Relaxed surfaces of HfZr2N4 (Pnma)

Miller indices refer to the conventional cell with roughly a = 9.7 Å, b = 3.3 Å, c = 10.8 Å. A slab's termination, or an adsorbate's site, needn't be the most stable one. Unless it was free, the lattice is the bulk crystal's, which may come from another functional.

A (100) slab (4 Hf, 16 N and 8 Zr atoms), relaxed in r2SCAN:
28
Lattice="3.1171 0 0 0 10.4166 0 0 0 25.4979" pbc="T T F"
N 2.338 2.749 7.463
Zr 0.779 1.565 7.948
N 2.338 10.414 8.727
N 0.779 5.422 8.991
Zr 2.338 4.137 9.096
Hf 0.779 9.214 9.604
N 0.779 2.455 9.905
N 2.338 7.9 10.343
Zr 0.779 6.344 10.84
Hf 2.338 1.373 10.909
N 0.779 10.263 11.34
N 2.338 4.922 11.445
N 2.338 2.347 12.669
Zr 2.338 9.026 12.681
Zr 0.779 3.818 12.816
N 0.779 7.555 12.829
N 0.779 10.131 14.053
N 2.338 5.055 14.157
Hf 0.779 6.582 14.589
Zr 2.338 1.136 14.658
N 0.779 2.692 15.155
N 2.338 7.663 15.593
Hf 2.338 4.006 15.894
Zr 0.779 9.345 16.402
N 2.338 0.214 16.507
N 0.779 5.206 16.771
Zr 2.338 6.773 17.55
N 0.779 7.957 18.035

A (100) slab (4 Hf, 16 N and 8 Zr atoms), relaxed in r2SCAN with the first 12 atoms held:
28
Lattice="3.1171 0 0 0 10.4166 0 0 0 24.1339" pbc="T T F"
N 0.779 2.574 10.104
N 2.338 7.843 10.169
Hf 2.338 1.229 10.885
Zr 0.779 6.444 10.911
N 2.338 4.992 11.409
N 0.779 10.216 11.392
N 2.338 2.333 12.725
Zr 2.338 9.01 12.737
Zr 0.779 3.801 12.761
N 0.779 7.541 12.773
N 2.338 5.008 14.106
N 0.779 10.2 14.089
N 2.338 2.902 7.595
N 0.779 8.155 7.631
Zr 0.779 1.687 8.021
Zr 2.338 6.934 8.04
N 2.338 0.238 8.835
N 0.779 5.482 8.818
Zr 2.338 4.048 9.38
Hf 0.779 9.268 9.415
Zr 2.338 1.287 14.723
Hf 0.779 6.503 14.741
N 0.779 2.692 15.217
N 2.338 7.853 15.253
Hf 2.338 4.13 15.972
Zr 0.779 9.327 16.014
N 2.338 0.132 16.47
N 0.779 5.322 16.472
